Relaxed crystal structures

HfNiAl (P-62m), relaxed in PBE:
{"group": "P-62m", "cell": {"a": 6.895, "c": 3.444}, "sites": [["Al", "3f", 0.2513, 0, 0], ["Hf", "3g", 0.5929, 0, 0.5], ["Ni", "2c", "1/3", "2/3", 0], ["Ni", "1b", 0, 0, 0.5]]}

Ni2Si (P-62m), relaxed in PBE:
{"group": "P-62m", "cell": {"a": 6.415, "c": 2.804}, "sites": [["Ni", "3f", 0.2857, 0, 0], ["Ni", "3g", 0.6231, 0, 0.5], ["Si", "2c", "1/3", "2/3", 0], ["Si", "1b", 0, 0, 0.5]]}

Ni6AlSi2 (P-62m), relaxed in PBE:
{"group": "P-62m", "cell": {"a": 6.595, "c": 2.694}, "sites": [["Ni", "3f", 0.302, 0, 0], ["Ni", "3g", 0.6269, 0, 0.5], ["Si", "2c", "1/3", "2/3", 0], ["Al", "1b", 0, 0, 0.5]]}

Ni6Ge2Si (P-62m), relaxed in PBE:
{"group": "P-62m", "cell": {"a": 6.298, "c": 3.12}, "sites": [["Ni", "3f", 0.2627, 0, 0], ["Ni", "3g", 0.6182, 0, 0.5], ["Ge", "2c", "1/3", "2/3", 0], ["Si", "1b", 0, 0, 0.5]]}

CoNiSi (P-62m), relaxed in PBE:
{"group": "P-62m", "cell": {"a": 6.487, "c": 2.69}, "sites": [["Co", "3f", 0.289, 0, 0], ["Ni", "3g", 0.6253, 0, 0.5], ["Si", "2c", "1/3", "2/3", 0], ["Si", "1b", 0, 0, 0.5]]}

CoNiSi (P-62m), relaxed in PBE:
{"group": "P-62m", "cell": {"a": 6.52, "c": 2.648}, "sites": [["Ni", "3f", 0.289, 0, 0], ["Co", "3g", 0.6247, 0, 0.5], ["Si", "2c", "1/3", "2/3", 0], ["Si", "1b", 0, 0, 0.5]]}

Ni6Si2As (P-62m), relaxed in PBE:
{"group": "P-62m", "cell": {"a": 6.469, "c": 2.86}, "sites": [["Ni", "3f", 0.295, 0, 0], ["Ni", "3g", 0.622, 0, 0.5], ["Si", "2c", "1/3", "2/3", 0], ["As", "1b", 0, 0, 0.5]]}

MnNiSi (P-62m), relaxed in PBE:
{"group": "P-62m", "cell": {"a": 5.984, "c": 3.509}, "sites": [["Ni", "3f", 0.2515, 0, 0], ["Mn", "3g", 0.587, 0, 0.5], ["Si", "2c", "1/3", "2/3", 0], ["Si", "1b", 0, 0, 0.5]]}

TiCoGe (P-62m), relaxed in PBE:
{"group": "P-62m", "cell": {"a": 6.21, "c": 3.722}, "sites": [["Co", "3f", 0.2439, 0, 0], ["Ti", "3g", 0.5702, 0, 0.5], ["Ge", "2c", "1/3", "2/3", 0], ["Ge", "1b", 0, 0, 0.5]]}

Ni6Ga2Si (P-62m), relaxed in PBE:
{"group": "P-62m", "cell": {"a": 6.693, "c": 2.703}, "sites": [["Ni", "3f", 0.2805, 0, 0], ["Ni", "3g", 0.6325, 0, 0.5], ["Ga", "2c", "1/3", "2/3", 0], ["Si", "1b", 0, 0, 0.5]]}

NbMnSi (P-62m), relaxed in PBE:
{"group": "P-62m", "cell": {"a": 6.433, "c": 3.508}, "sites": [["Mn", "3f", 0.2457, 0, 0], ["Nb", "3g", 0.5887, 0, 0.5], ["Si", "2c", "1/3", "2/3", 0], ["Si", "1b", 0, 0, 0.5]]}
